Relaxed point defects in CuBSe2 (I-42d)

Each is one defect in a periodic cell, named by the atoms that it adds and removes. Nearby atoms may have rearranged, and its site needn't be the most stable one. Unless it was free, the lattice is the bulk crystal's, which may come from another functional.

One Se vacancy (B12Cu12Se23, charge +2), loosely relaxed in r2SCAN+rVV10:
47
Lattice="-7.9021 2.634 -4.8184 -2.634 7.9021 4.8184 2.634 7.9021 -4.8184" pbc="T T T"
Cu -5.29 7.551 -7.023
Cu -5.582 13.352 -6.954
B -2.374 10.012 -6.822
Se -4.053 9.398 -6.066
Se -6.552 11.527 -6.028
Se -6.822 6.26 -5.841
B -4.971 5.9 -5.375
Cu -2.574 7.973 -4.864
Cu -7.83 13.161 -4.865
B -5.244 10.546 -4.764
Se -4.198 6.615 -3.642
Se -0.996 9.198 -3.59
Se -6.351 9.264 -3.594
Se -4.106 11.84 -3.643
Se -6.281 14.458 -3.628
Se 1.103 6.442 -3.51
Cu -2.697 5.198 -2.463
B -5.274 7.946 -2.453
B -5.168 13.142 -2.466
B 0.005 7.818 -2.402
Cu -2.577 10.504 -2.405
Cu -7.915 10.589 -2.401
Se -1.414 6.824 -1.256
Se -6.596 12.223 -1.295
Se -1.297 1.56 -1.158
Se -3.963 3.612 -1.177
Se -6.562 6.811 -1.24
Se -9.192 9.03 -1.171
Se -3.987 9.028 -1.212
Se -1.283 12.088 -1.204
Se -3.901 14.238 -1.204
Cu -0.263 15.604 -0.14
Cu -5.21 5.278 -0.042
Cu -0.064 5.425 0.033
B -7.892 7.885 -0.014
B -2.675 7.938 -0.027
Cu -5.312 10.628 -0.035
B -2.613 13.126 -0.007
B -2.591 2.651 0.055
Se -1.58 4.036 1.206
Se -3.73 6.623 1.2
Se -1.555 9.23 1.165
Se -6.835 9.263 1.167
Se -3.725 11.833 1.184
B -2.671 10.485 2.333
B -2.656 5.33 2.42
Cu -5.26 7.95 2.43

One Se vacancy (B12Cu12Se23, charge -2), loosely relaxed in r2SCAN+rVV10:
47
Lattice="-7.9021 2.634 -4.8184 -2.634 7.9021 4.8184 2.634 7.9021 -4.8184" pbc="T T T"
Cu -5.303 7.974 -7.402
B -2.843 10.461 -7.157
Se -6.65 6.478 -6.195
Se -6.565 11.542 -6.1
Se -4.003 9.298 -5.945
B -5.525 5.334 -4.932
Cu -2.614 13.099 -4.856
B -5.321 10.442 -4.846
Cu -2.621 7.811 -4.749
Se 1.056 6.658 -3.786
Cu -5.98 3.9 -3.669
Se -4.301 6.56 -3.654
Se -4.234 11.805 -3.661
Se -6.361 14.443 -3.677
Se -6.424 9.209 -3.586
Se -1.087 9.197 -3.616
Cu -7.767 5.102 -2.537
B -0.025 7.831 -2.477
B -5.314 13.127 -2.461
Cu -2.758 5.215 -2.425
B -5.304 7.863 -2.443
Cu -2.675 10.502 -2.432
Cu -7.994 10.517 -2.34
Se -6.603 6.753 -1.258
Se -1.375 6.785 -1.253
Se -3.968 14.219 -1.258
Se -3.989 3.57 -1.212
Se -4.018 8.971 -1.197
Se -1.347 12.064 -1.234
Se -6.695 12.164 -1.234
Se -1.21 1.503 -1.108
Se -9.298 8.995 -1.092
B -7.922 7.865 -0.057
Cu -0.013 10.466 -0.059
B -2.603 2.586 -0.029
Cu -0.05 5.259 -0.012
B -2.677 7.884 -0.034
Cu -5.408 10.554 -0.019
B -2.668 13.159 -0.022
Se -1.542 3.898 1.22
Se -3.719 6.551 1.199
Se -6.901 9.175 1.217
Se -1.611 9.206 1.185
Se -3.783 11.835 1.162
B -2.607 5.258 2.425
Cu -5.242 7.952 2.429
B -2.716 10.553 2.397

One Se vacancy (B12Cu12Se23, charge +1, atomic moments summing to 0.6 μB), loosely relaxed in r2SCAN+rVV10:
47
Lattice="-7.9021 2.634 -4.8184 -2.634 7.9021 4.8184 2.634 7.9021 -4.8184" pbc="T T T"
Cu -5.213 7.509 -6.938
Cu -5.577 13.379 -6.933
B -2.369 10.033 -6.835
Se -4.06 9.432 -6.092
Se -6.557 11.541 -6.035
Se -6.85 6.184 -5.775
B -4.867 6.02 -5.49
Cu -2.619 7.961 -4.886
Cu -7.838 13.164 -4.861
B -5.243 10.547 -4.779
B 0.036 10.539 -4.762
B -5.269 15.784 -4.833
Se -4.101 11.837 -3.652
Se -4.198 6.603 -3.621
Se -1.021 9.189 -3.599
Se -6.338 9.258 -3.603
Se -6.278 14.459 -3.637
Se 1.092 6.435 -3.493
B -5.241 7.94 -2.464
B -5.176 13.119 -2.471
Cu -2.687 5.218 -2.445
B -0.003 7.825 -2.411
Cu -2.583 10.504 -2.402
Cu -7.903 10.584 -2.407
Se -6.592 12.22 -1.289
Se -1.339 1.539 -1.181
Se -3.953 3.609 -1.181
Se -6.553 6.835 -1.238
Se -1.394 6.828 -1.232
Se -9.201 9.032 -1.175
Se -3.981 9.03 -1.2
Se -1.296 12.088 -1.197
Se -3.912 14.233 -1.207
Cu -5.211 5.276 -0.061
Cu -0.291 15.598 -0.146
Cu -0.041 5.404 0.02
B -2.665 7.944 -0.02
Cu -5.32 10.629 -0.044
B -2.628 13.135 0.006
Se -1.589 4.033 1.209
Se -3.731 6.619 1.193
Se -1.559 9.24 1.181
Se -6.838 9.261 1.157
Se -3.734 11.827 1.193
B -2.666 5.325 2.422
Cu -5.287 7.928 2.417
B -2.665 10.503 2.371

One Se vacancy (B12Cu12Se23, charge -1, atomic moments summing to 0.7 μB), loosely relaxed in r2SCAN+rVV10:
47
Lattice="-7.9021 2.634 -4.8184 -2.634 7.9021 4.8184 2.634 7.9021 -4.8184" pbc="T T T"
Cu -5.317 7.936 -7.363
B -2.75 10.458 -7.189
Se -6.631 6.408 -6.133
Se -6.577 11.542 -6.097
Se -3.993 9.345 -5.995
B -5.425 5.305 -4.893
Cu -2.632 13.12 -4.853
B -5.31 15.769 -4.874
Cu -2.635 7.828 -4.788
B -5.31 10.463 -4.847
Se 1.068 6.638 -3.761
Cu -6.189 3.848 -3.704
Se -4.282 6.56 -3.655
Se -4.234 11.813 -3.654
Se -6.369 14.439 -3.661
Se -6.414 9.211 -3.603
Se -1.089 9.204 -3.639
Cu -7.876 5.171 -2.477
B -0.025 7.83 -2.489
Cu -2.725 5.24 -2.437
B -5.308 7.871 -2.448
Cu -2.661 10.512 -2.439
B -5.316 13.128 -2.449
B 0.01 13.171 -2.384
Cu -7.997 10.501 -2.348
Se -6.608 6.766 -1.256
Se -1.359 6.795 -1.251
Se -3.972 14.215 -1.252
Se -3.991 3.618 -1.236
Se -4 8.964 -1.217
Se -6.676 12.117 -1.216
Se -1.345 12.063 -1.227
Se -1.217 1.5 -1.107
Se -9.311 9.005 -1.084
Cu -0.016 10.468 -0.054
B -2.612 2.593 -0.044
Cu -0.035 5.256 -0.027
B -2.675 7.88 -0.034
Cu -5.359 10.528 -0.018
B -2.662 13.154 -0.015
Se -1.564 3.928 1.197
Se -3.725 6.555 1.199
Se -6.885 9.178 1.205
Se -1.605 9.197 1.185
Se -3.767 11.83 1.175
Cu -5.238 7.946 2.433
B -2.7 10.528 2.399

One Cu vacancy (B12Cu11Se24, charge -1), loosely relaxed in r2SCAN+rVV10:
47
Lattice="-7.9021 2.634 -4.8184 -2.634 7.9021 4.8184 2.634 7.9021 -4.8184" pbc="T T T"
Cu -5.333 7.942 -7.29
Se -3.96 9.456 -6.056
Se -6.578 6.362 -6.029
Se -6.59 11.62 -6.035
B -5.278 10.535 -4.854
B -5.289 5.252 -4.819
Cu -7.901 7.897 -4.795
Cu -2.639 7.905 -4.832
Cu -7.904 13.178 -4.806
Se -6.371 3.879 -3.719
Se 1.087 6.664 -3.718
Se -4.202 6.582 -3.623
Se -6.34 9.224 -3.606
Se -1.078 9.222 -3.63
Se -4.199 11.849 -3.626
Se -6.336 14.49 -3.609
B -5.278 2.657 -2.461
Cu -7.873 5.227 -2.471
B 0.005 7.88 -2.452
Cu -2.63 5.28 -2.416
B -5.272 7.886 -2.419
Cu -7.937 10.495 -2.37
Cu -2.637 10.527 -2.422
B -5.27 13.162 -2.418
Se -3.951 3.715 -1.221
Se -6.587 6.8 -1.223
Se -1.309 6.823 -1.207
Se -3.951 8.969 -1.197
Se -6.587 12.088 -1.212
Se -1.328 12.084 -1.209
Se -3.942 14.244 -1.21
Se -1.239 1.527 -1.102
Se -9.276 9.013 -1.1
B -2.619 2.628 -0.046
Cu -5.245 5.264 0.009
B -7.913 7.902 -0.041
B -2.632 7.896 0.002
Cu -5.275 10.529 0.016
B -2.626 13.182 0.012
Se -1.574 3.956 1.216
Se -3.701 6.588 1.233
Se -6.819 9.195 1.217
Se -1.569 9.219 1.224
Se -3.703 11.849 1.21
B -2.605 5.279 2.444
B -2.666 10.529 2.44
Cu -5.227 7.952 2.473

One B vacancy (B11Cu12Se24, charge -3), loosely relaxed in r2SCAN+rVV10:
47
Lattice="-7.9021 2.634 -4.8184 -2.634 7.9021 4.8184 2.634 7.9021 -4.8184" pbc="T T T"
Cu -5.243 10.513 -9.602
Cu -5.195 8.006 -7.19
Cu -5.346 13.07 -7.196
Se -3.901 9.599 -6.073
Se -6.576 6.382 -6.032
Se -6.675 11.536 -6.02
Cu -2.759 7.962 -4.879
Cu -7.864 13.168 -4.859
B -5.275 5.263 -4.844
B -0.041 10.544 -4.825
B -5.25 15.754 -4.837
Cu -7.893 7.929 -4.734
Cu -2.639 13.067 -4.684
Se -1.181 9.263 -3.655
Se -6.298 3.941 -3.62
Se -4.218 6.56 -3.611
Se 1.035 6.628 -3.586
Se -6.251 9.136 -3.596
Se -4.32 11.886 -3.587
Se -6.338 14.515 -3.594
B -5.209 2.524 -2.46
Cu -7.807 10.48 -2.456
Cu -2.629 5.279 -2.423
B -5.395 7.809 -2.402
B -0.078 8.038 -2.416
Cu -2.731 10.621 -2.428
B -5.177 13.222 -2.41
B 0.006 13.153 -2.395
Cu -2.634 15.8 -2.4
Se -1.31 1.556 -1.189
Se -3.928 3.717 -1.232
Se -6.601 6.692 -1.153
Se -1.331 6.824 -1.209
Se -3.945 8.907 -1.221
Se -9.188 8.97 -1.203
Se -6.576 12.135 -1.228
Se -1.324 12.1 -1.183
Se -3.961 14.319 -1.131
Cu -5.208 10.561 -0.09
B -2.639 7.887 -0.008
B -2.622 13.224 -0.008
Se -6.742 9.205 1.104
Se -1.572 3.94 1.207
Se -3.701 6.566 1.227
Se -1.545 9.212 1.222
Se -3.691 11.856 1.19
B -2.614 10.536 2.405

One B vacancy (B11Cu12Se24, charge -2, atomic moments summing to 0.8 μB), loosely relaxed in r2SCAN+rVV10:
47
Lattice="-7.9021 2.634 -4.8184 -2.634 7.9021 4.8184 2.634 7.9021 -4.8184" pbc="T T T"
Cu -5.224 7.954 -7.211
Cu -5.346 13.11 -7.222
Se -3.923 9.563 -6.111
Se -6.587 6.366 -6.022
Se -6.667 11.582 -6.04
Cu -2.756 7.982 -4.875
B -5.27 5.259 -4.838
B -0.03 10.539 -4.83
Cu -7.877 13.177 -4.824
Cu -7.879 18.419 -4.799
Cu -7.891 7.927 -4.731
Cu -2.653 13.052 -4.675
Se -6.306 3.942 -3.62
Se -4.212 6.566 -3.613
Se 1.044 6.627 -3.592
Se -6.253 9.144 -3.599
Se -1.17 9.271 -3.645
Se -4.342 11.885 -3.584
Se -6.325 14.505 -3.596
B -5.215 2.538 -2.471
Cu -7.803 10.476 -2.453
Cu -2.633 5.278 -2.419
B -5.374 7.816 -2.396
B -0.062 8.008 -2.414
Cu -2.731 10.634 -2.441
B -5.185 13.222 -2.382
B 0.008 13.158 -2.391
Cu -2.63 15.793 -2.409
Se -1.314 1.549 -1.197
Se -3.934 3.715 -1.228
Se -1.318 6.816 -1.209
Se -3.941 8.918 -1.226
Se -9.186 8.967 -1.2
Se -6.576 12.132 -1.219
Se -1.328 12.104 -1.184
Se -6.592 6.702 -1.149
Se -3.953 14.323 -1.126
Cu -5.203 10.559 -0.08
B -7.877 7.864 -0.011
B -2.632 7.886 -0.013
B -2.63 13.216 0.005
Se -6.739 9.211 1.113
Se -1.575 3.952 1.199
Se -3.696 6.566 1.217
Se -1.549 9.199 1.23
Se -3.694 11.855 1.2
B -2.618 10.529 2.407

One interstitial Se atom (B12Cu12Se25, charge -2), loosely relaxed in r2SCAN+rVV10:
49
Lattice="-7.9021 2.634 -4.8184 -2.634 7.9021 4.8184 2.634 7.9021 -4.8184" pbc="T T T"
B -2.528 10.318 -7.245
Cu -5.991 8.18 -6.287
Se -6.528 11.642 -6.1
Se -3.922 9.357 -5.991
Cu -7.78 13.198 -4.963
Cu -2.504 7.877 -4.871
B -5.194 10.588 -4.887
Se -6.886 6.161 -4.822
Cu -7.927 8.258 -4.686
B -5.147 5.319 -4.62
Se -6.294 14.664 -3.781
Se -4.212 11.952 -3.679
Se 1.128 6.715 -3.583
Se -1.066 9.279 -3.638
Se -6.14 3.773 -3.496
Se -4.014 6.601 -3.543
Se -6.249 9.401 -3.542
Cu -7.829 5.274 -2.552
B -5.216 7.903 -2.5
B -0.014 7.965 -2.465
Cu -8.051 10.65 -2.52
Cu -2.699 10.596 -2.471
B -5.319 13.391 -2.54
Cu -2.56 5.12 -2.411
Cu -2.645 15.799 -2.395
Se -6.752 12.294 -1.385
Se -1.25 1.543 -1.278
Se -6.539 6.839 -1.323
Se -1.319 6.78 -1.326
Se -9.207 9.023 -1.292
Se -3.968 8.956 -1.295
Se -1.304 12.089 -1.263
Se -3.986 14.22 -1.306
Se -3.916 3.609 -1.232
Cu -5.482 10.599 -0.375
B -2.753 7.731 -0.168
Cu -5.278 5.206 -0.123
B -7.801 7.939 -0.13
B -2.576 2.643 -0.049
Cu -10.423 10.58 -0.004
B -2.075 12.7 0.572
Se -1.739 9.051 0.899
Se -3.901 11.809 0.906
Se -3.822 6.536 1.127
Se -6.694 9.199 1.084
Se -1.641 4.059 1.193
B -2.853 10.429 1.992
Se -1.172 11.589 2
B -2.721 5.314 2.357

One interstitial Se atom (B12Cu12Se25, charge -1, atomic moments summing to 0.8 μB), loosely relaxed in r2SCAN+rVV10:
49
Lattice="-7.9021 2.634 -4.8184 -2.634 7.9021 4.8184 2.634 7.9021 -4.8184" pbc="T T T"
B -2.549 10.356 -7.247
Cu -6.012 8.171 -6.29
Se -6.52 11.668 -6.093
Se -3.923 9.38 -5.998
Se -6.855 6.212 -4.929
Cu -2.515 7.879 -4.887
B -5.175 10.616 -4.879
B -5.122 5.321 -4.631
Cu -7.961 8.286 -4.634
Se -6.295 14.629 -3.797
Se -4.188 11.966 -3.673
Se -1.072 9.276 -3.646
Se -6.234 9.404 -3.556
Se -6.163 3.803 -3.543
Se -4.006 6.605 -3.545
Se 1.142 6.7 -3.549
Cu -7.811 5.273 -2.605
B -5.205 7.909 -2.498
B -0.011 7.981 -2.463
Cu -8.013 10.624 -2.495
Cu -2.699 10.589 -2.47
B -5.301 13.385 -2.539
Cu -2.556 5.124 -2.415
B -0.068 13.196 -2.434
Cu -2.645 15.792 -2.395
Se -6.734 12.297 -1.38
Se -1.264 1.544 -1.28
Se -6.538 6.843 -1.338
Se -1.308 6.789 -1.332
Se -9.21 9.015 -1.282
Se -3.959 8.958 -1.288
Se -1.308 12.076 -1.252
Se -3.98 14.223 -1.297
Se -3.928 3.635 -1.239
Cu -5.488 10.585 -0.368
B -2.74 7.732 -0.178
B -2.594 2.639 -0.063
Cu -5.26 5.246 -0.114
B -7.817 7.935 -0.136
Cu 0.015 10.468 -0.062
Cu -10.459 10.573 -0.018
B -2.085 12.716 0.57
Se -1.733 9.025 0.939
Se -3.9 11.804 0.904
Se -3.795 6.542 1.144
Se -6.713 9.2 1.09
Se -1.635 4.03 1.191
B -2.872 10.409 1.986
Se -1.159 11.557 2.005

One interstitial Cu atom (B12Cu13Se24, charge +1), relaxed in r2SCAN+rVV10:
49
Lattice="-7.9021 2.634 -4.8184 -2.634 7.9021 4.8184 2.634 7.9021 -4.8184" pbc="T T T"
Cu -5.189 8.005 -7.176
Se -6.542 11.587 -6.056
Se -3.903 9.486 -5.973
Se -6.601 6.347 -5.943
Cu -7.829 13.071 -4.856
B -5.235 5.261 -4.803
Cu -7.902 7.946 -4.781
Cu -2.607 7.902 -4.787
B -5.262 10.539 -4.813
Cu -2.636 13.162 -4.815
Se -6.318 3.956 -3.6
Se -4.192 6.6 -3.606
Se 1.059 6.615 -3.641
Se -6.334 9.237 -3.599
Se -1.066 9.227 -3.6
Se -4.205 11.868 -3.616
Se -6.334 14.487 -3.624
B -5.251 2.637 -2.414
Cu -7.897 5.285 -2.424
Cu -2.677 5.308 -2.358
B -5.275 7.903 -2.414
B -0.011 7.911 -2.409
Cu -7.906 10.541 -2.409
Cu -2.661 10.52 -2.444
B -5.277 13.165 -2.415
Se -1.337 12.097 -1.277
Se -1.336 1.524 -1.178
Se -3.943 3.704 -1.188
Se -6.582 6.821 -1.21
Se -1.309 6.828 -1.204
Se -9.215 8.978 -1.205
Se -3.948 8.979 -1.214
Se -6.596 12.096 -1.216
Se -3.971 14.267 -1.224
B -2.633 2.634 -0.003
B -7.899 7.903 -0.029
B -2.656 7.884 -0.04
Cu -10.49 10.537 0.015
Cu -5.307 10.493 -0.034
B -2.681 13.19 -0.047
Se -1.549 3.957 1.194
Se -3.706 6.581 1.193
Se -6.839 9.213 1.202
Se -1.594 9.185 1.217
Cu -1.347 11.843 1.222
Se -3.829 11.853 1.211
B -2.607 5.28 2.371
Cu -5.273 7.902 2.397
B -2.694 10.505 2.432

One interstitial B atom (B13Cu12Se24, charge +3), loosely relaxed in r2SCAN+rVV10:
49
Lattice="-7.9021 2.634 -4.8184 -2.634 7.9021 4.8184 2.634 7.9021 -4.8184" pbc="T T T"
Cu -5.229 10.534 -9.601
Cu -5.26 7.914 -7.236
B -2.638 10.518 -7.225
Cu -5.221 13.142 -7.195
Se -6.546 6.33 -6.017
Se -3.965 9.481 -6.015
Se -6.607 11.672 -5.964
Cu -2.639 13.111 -4.853
B -5.262 5.261 -4.808
Cu -7.846 7.9 -4.848
Cu -2.634 8.007 -4.752
B -0.011 10.535 -4.786
B -5.259 10.56 -4.808
Se -4.206 6.616 -3.656
Se -6.311 3.946 -3.601
Se 1.08 6.664 -3.557
Se -6.339 9.228 -3.634
Se -4.164 11.853 -3.561
Se -6.316 14.514 -3.614
Se -1.107 9.299 -3.513
B -5.305 7.874 -2.477
B -0.009 7.964 -2.384
Cu -7.822 10.55 -2.386
B -5.245 13.196 -2.405
Cu -2.782 5.325 -2.339
Cu -2.688 10.565 -2.106
Se -1.293 6.77 -1.253
Se -3.915 3.674 -1.215
Se -6.561 6.821 -1.204
Se -4.014 8.91 -1.161
Se -9.192 9.012 -1.22
Se -6.569 12.122 -1.207
Se -1.328 12.293 -1.191
Se -3.99 14.365 -1.184
Se -1.352 1.505 -1.142
B -2.674 7.747 -0.084
B -2.179 10.687 -0.102
B -7.868 7.907 -0.031
Cu -5.356 10.548 0.021
Cu -0.065 10.62 0.039
B -2.674 13.425 0.004
Se -3.521 11.711 1.063
Se -1.466 3.918 1.179
Se -3.698 6.514 1.18
Se -1.646 9.147 1.215
Se -6.838 9.206 1.22
B -2.397 5.334 2.228
Cu -5.242 7.893 2.37
B -2.64 10.476 2.622

One interstitial B atom (B13Cu12Se24, charge +2, atomic moments summing to 0.7 μB), relaxed in r2SCAN+rVV10:
49
Lattice="-7.9021 2.634 -4.8184 -2.634 7.9021 4.8184 2.634 7.9021 -4.8184" pbc="T T T"
Cu -5.259 7.921 -7.233
B -2.638 10.534 -7.218
Cu -5.292 13.123 -7.197
Se -6.537 6.334 -6.011
Se -3.963 9.486 -6.008
Se -6.628 11.658 -5.931
Cu -7.852 2.647 -4.787
B -5.257 5.254 -4.809
Cu -7.859 7.899 -4.849
Cu -2.645 7.984 -4.755
B -5.259 10.558 -4.789
B -0.008 10.551 -4.785
Cu -2.637 13.143 -4.824
Se -6.323 3.962 -3.585
Se -4.198 6.583 -3.638
Se 1.095 6.678 -3.562
Se -6.34 9.204 -3.627
Se -4.156 11.853 -3.554
Se -6.326 14.511 -3.609
Se -1.093 9.285 -3.531
B -5.331 7.82 -2.453
Cu -2.695 5.254 -2.406
B -0.009 7.957 -2.378
Cu -7.8 10.555 -2.392
B -5.244 13.195 -2.407
Cu -2.651 10.527 -2.157
Se -1.3 6.766 -1.258
Se -3.923 3.699 -1.201
Se -6.614 6.784 -1.208
Se -4.037 8.867 -1.208
Se -9.159 9.044 -1.214
Se -6.553 12.116 -1.197
Se -1.275 12.337 -1.23
Se -3.973 14.362 -1.192
Se -1.337 1.53 -1.142
B -2.237 10.614 -0.157
B -2.689 7.757 -0.095
B -7.879 7.91 -0.028
Cu -5.304 10.527 0.018
Cu -0.121 10.642 0.046
B -2.611 13.424 -0.033
Se -3.524 11.757 1.092
Se -1.496 3.953 1.193
Se -3.699 6.551 1.193
Se -6.841 9.223 1.217
Se -1.636 9.14 1.253
B -2.458 5.356 2.309
Cu -5.245 7.931 2.373
B -2.627 10.5 2.584

Se in place of one Cu atom (B12Cu11Se25, charge +1), loosely relaxed in r2SCAN+rVV10:
48
Lattice="-7.9021 2.634 -4.8184 -2.634 7.9021 4.8184 2.634 7.9021 -4.8184" pbc="T T T"
Cu -5.244 7.868 -7.302
Cu -5.323 13.161 -7.185
Se -3.967 9.46 -6.098
Se -6.569 6.346 -6.032
Se -6.607 11.581 -5.998
B -5.158 5.325 -4.893
Cu -2.601 7.958 -4.893
Cu -7.877 7.897 -4.802
B -5.27 10.514 -4.838
B -0.074 10.63 -4.786
Cu -7.903 13.149 -4.788
Cu -2.608 13.203 -4.745
Se 2.277 8.371 -4.54
Se -4.119 6.646 -3.663
Se 0.941 6.444 -3.577
Se -6.324 9.206 -3.609
Se -1.082 9.214 -3.628
Se -4.177 11.819 -3.637
Se -6.304 14.441 -3.643
Se -6.134 4.144 -3.512
B -5.259 13.117 -2.458
Cu -2.691 15.755 -2.457
B -5.234 2.619 -2.431
Cu -2.634 5.285 -2.421
B -5.242 7.884 -2.429
B -0.053 7.889 -2.38
Cu -7.924 10.468 -2.374
Cu -2.638 10.505 -2.413
B 0.049 13.144 -2.38
Se -1.526 1.713 -1.34
Se -6.578 12.071 -1.252
Se -3.979 3.764 -1.185
Se -6.518 6.769 -1.219
Se -1.337 6.808 -1.173
Se -9.16 8.876 -1.155
Se -3.946 8.966 -1.189
Se -1.304 12.043 -1.219
Se -3.966 14.205 -1.23
B -7.85 7.816 -0.065
B -2.677 13.087 -0.099
B -2.651 7.893 0.01
Cu -5.292 10.518 -0.021
Se -1.549 3.953 1.208
Se -6.835 9.205 1.172
Se -1.553 9.187 1.231
Se -3.73 11.83 1.179
Se -3.671 6.584 1.268
B -2.583 10.554 2.341

Se in place of one B atom (B11Cu12Se25, charge +3), loosely relaxed in r2SCAN+rVV10:
48
Lattice="-7.9021 2.634 -4.8184 -2.634 7.9021 4.8184 2.634 7.9021 -4.8184" pbc="T T T"
Cu -5.306 7.847 -7.345
Se -3.741 9.263 -6.388
Se -6.77 11.791 -6.26
Se -6.585 6.372 -6.025
B -5.272 5.301 -4.838
Cu -7.914 7.88 -4.794
Cu -2.684 7.925 -4.826
Se -5.302 10.492 -4.84
Cu -2.557 13.11 -4.761
B -5.251 15.749 -4.825
Se -6.306 3.946 -3.669
Se -1.154 9.253 -3.664
Se -4.217 6.607 -3.615
Se 1.046 6.628 -3.637
Se -6.321 14.429 -3.634
Se -6.611 9.002 -3.255
Se -4.01 12.042 -3.323
B -5.148 2.646 -2.569
Cu -7.883 5.289 -2.508
B -0.114 7.891 -2.512
Cu -2.633 5.31 -2.431
B -0.001 13.153 -2.417
B -5.281 7.781 -2.304
Cu -2.606 10.512 -2.296
B -5.271 13.261 -2.302
Cu -8 10.576 -2.245
Se -3.939 3.714 -1.257
Se -1.33 1.568 -1.227
Se -1.305 6.82 -1.199
Se -3.951 8.922 -1.17
Se -6.564 12.136 -1.165
Se -1.308 12.112 -1.16
Se -6.594 6.69 -1.137
Se -9.253 8.928 -1.138
Se -3.916 14.326 -1.149
B -2.66 2.628 -0.062
Cu -0.009 0.023 -0.012
B -2.611 7.883 0.015
Cu -0.055 10.531 0.035
Cu -5.188 10.559 -0.042
B -2.636 13.192 0.007
Se -6.74 9.194 1.097
Se -1.6 3.946 1.177
Se -3.684 6.582 1.226
Se -1.57 9.213 1.246
Se -3.702 11.88 1.209
Cu -5.255 7.905 2.396
B -2.645 10.565 2.406

Se in place of one B atom (B11Cu12Se25, charge +1), loosely relaxed in r2SCAN+rVV10:
48
Lattice="-7.9021 2.634 -4.8184 -2.634 7.9021 4.8184 2.634 7.9021 -4.8184" pbc="T T T"
Cu -5.313 7.786 -7.392
Se -3.775 9.263 -6.397
Se -6.827 11.894 -6.314
Se -6.572 6.358 -6.023
B -5.245 5.284 -4.84
Cu -2.715 7.938 -4.844
Cu 2.605 7.93 -4.809
Se -5.373 10.531 -4.819
Cu -2.537 13.115 -4.753
Se -6.281 3.926 -3.676
Se -1.203 9.262 -3.693
Se -6.28 14.413 -3.651
Se -4.197 6.592 -3.608
Se 1.033 6.644 -3.604
Se -6.58 8.958 -3.254
Se -3.986 12.019 -3.322
B -5.146 2.593 -2.568
Cu -7.858 5.3 -2.577
B -0.132 7.955 -2.508
Cu -2.626 5.299 -2.412
B -0.002 13.162 -2.379
B -5.286 7.754 -2.293
Cu -2.582 10.491 -2.267
Cu -7.988 10.585 -2.263
B -5.226 13.255 -2.312
Se -3.954 3.708 -1.262
Se -1.337 1.573 -1.208
Se -1.292 6.833 -1.191
Se -3.933 8.893 -1.175
Se -6.552 12.127 -1.196
Se -6.588 6.653 -1.128
Se -9.245 8.936 -1.118
Se -1.327 12.129 -1.14
Se -3.938 14.337 -1.125
Cu -5.16 10.574 -0.077
B -2.682 2.644 -0.049
Cu -0.01 5.222 0.004
B -7.866 7.848 -0.016
B -2.612 7.872 0.025
B -2.65 13.217 0.025
Cu -0.08 10.563 0.054
Se -6.706 9.198 1.071
Se -1.622 3.971 1.164
Se -1.571 9.212 1.25
Se -3.701 11.878 1.221
Se -3.682 6.587 1.251
Cu -5.26 7.907 2.409
B -2.644 10.552 2.417

Se in place of one B atom (B11Cu12Se25, charge +2, atomic moments summing to 0.8 μB), loosely relaxed in r2SCAN+rVV10:
48
Lattice="-7.9021 2.634 -4.8184 -2.634 7.9021 4.8184 2.634 7.9021 -4.8184" pbc="T T T"
Cu -5.308 7.842 -7.348
Se -3.749 9.274 -6.378
Se -6.789 11.843 -6.292
Se -6.577 6.369 -6.024
B -5.261 5.294 -4.838
Cu -7.902 7.872 -4.797
Cu -2.688 7.928 -4.83
Se -5.35 10.496 -4.835
Cu -2.543 13.11 -4.757
B -5.244 15.748 -4.825
Se -6.294 3.932 -3.674
Se -1.17 9.258 -3.676
Se -4.214 6.605 -3.614
Se 1.035 6.633 -3.623
Se -6.316 14.428 -3.639
Se -4.012 12.023 -3.34
Se -6.606 8.981 -3.234
B -5.143 2.621 -2.571
Cu -7.865 5.297 -2.541
B -0.122 7.918 -2.506
Cu -2.632 5.307 -2.424
B -0.001 13.15 -2.401
B -5.286 7.769 -2.292
Cu -2.603 10.504 -2.291
B -5.255 13.259 -2.316
Cu -8 10.58 -2.24
Se -3.944 3.711 -1.26
Se -1.329 1.569 -1.219
Se -1.294 6.822 -1.19
Se -3.943 8.909 -1.17
Se -6.56 12.138 -1.183
Se -1.321 12.115 -1.158
Se -6.591 6.67 -1.125
Se -9.256 8.926 -1.125
Se -3.927 14.327 -1.146
B -2.666 2.635 -0.059
Cu -5.174 10.573 -0.064
Cu -0.022 0.023 -0.001
B -2.61 7.878 0.02
Cu -0.063 10.54 0.037
B -2.645 13.2 0.011
Se -6.72 9.198 1.08
Se -1.605 3.955 1.167
Se -3.678 6.581 1.237
Se -1.566 9.212 1.25
Se -3.701 11.88 1.213
Cu -5.253 7.906 2.397
B -2.644 10.561 2.41

Cu in place of one Se atom (B12Cu13Se23, charge +1), relaxed in r2SCAN+rVV10:
48
Lattice="-7.9021 2.634 -4.8184 -2.634 7.9021 4.8184 2.634 7.9021 -4.8184" pbc="T T T"
Cu -5.261 10.585 -9.582
Cu -5.259 7.889 -7.257
Cu -5.277 13.12 -7.262
B -2.628 10.423 -7.17
Se -6.593 6.353 -6.063
Se -6.53 11.573 -6.062
Se -3.944 9.395 -5.999
B -5.276 5.316 -4.899
Cu -2.584 7.863 -4.797
B -5.253 10.499 -4.817
Cu -7.855 13.132 -4.844
Cu -6.153 3.95 -3.589
Se -4.205 6.556 -3.639
Se 1.086 6.568 -3.615
Se -6.356 9.206 -3.627
Se -1.038 9.223 -3.623
Se -4.184 11.832 -3.623
Se -6.322 14.462 -3.629
B -5.262 7.884 -2.453
Cu -2.651 5.231 -2.439
B 0.013 7.871 -2.423
Cu -7.904 10.542 -2.417
Cu -2.625 10.516 -2.421
B -5.252 13.15 -2.43
Se -6.57 6.784 -1.255
Se -1.269 1.551 -1.198
Se -3.963 3.658 -1.227
Se -1.327 6.811 -1.249
Se -9.195 9.006 -1.164
Se -3.953 8.963 -1.225
Se -6.606 12.104 -1.214
Se -1.283 12.068 -1.222
Se -3.92 14.237 -1.229
B -2.593 2.629 -0.001
Cu -5.253 5.238 -0.016
Cu -0.006 5.272 -0.049
B -7.89 7.876 -0.019
B -2.634 7.895 -0.037
Cu -5.28 10.528 -0.032
B -2.605 13.146 -0.038
Se -1.526 3.959 1.187
Se -3.688 6.568 1.18
Se -6.824 9.211 1.19
Se -1.55 9.205 1.171
Se -3.699 11.835 1.166
B -2.618 5.285 2.418
Cu -5.227 7.91 2.383
B -2.615 10.524 2.366
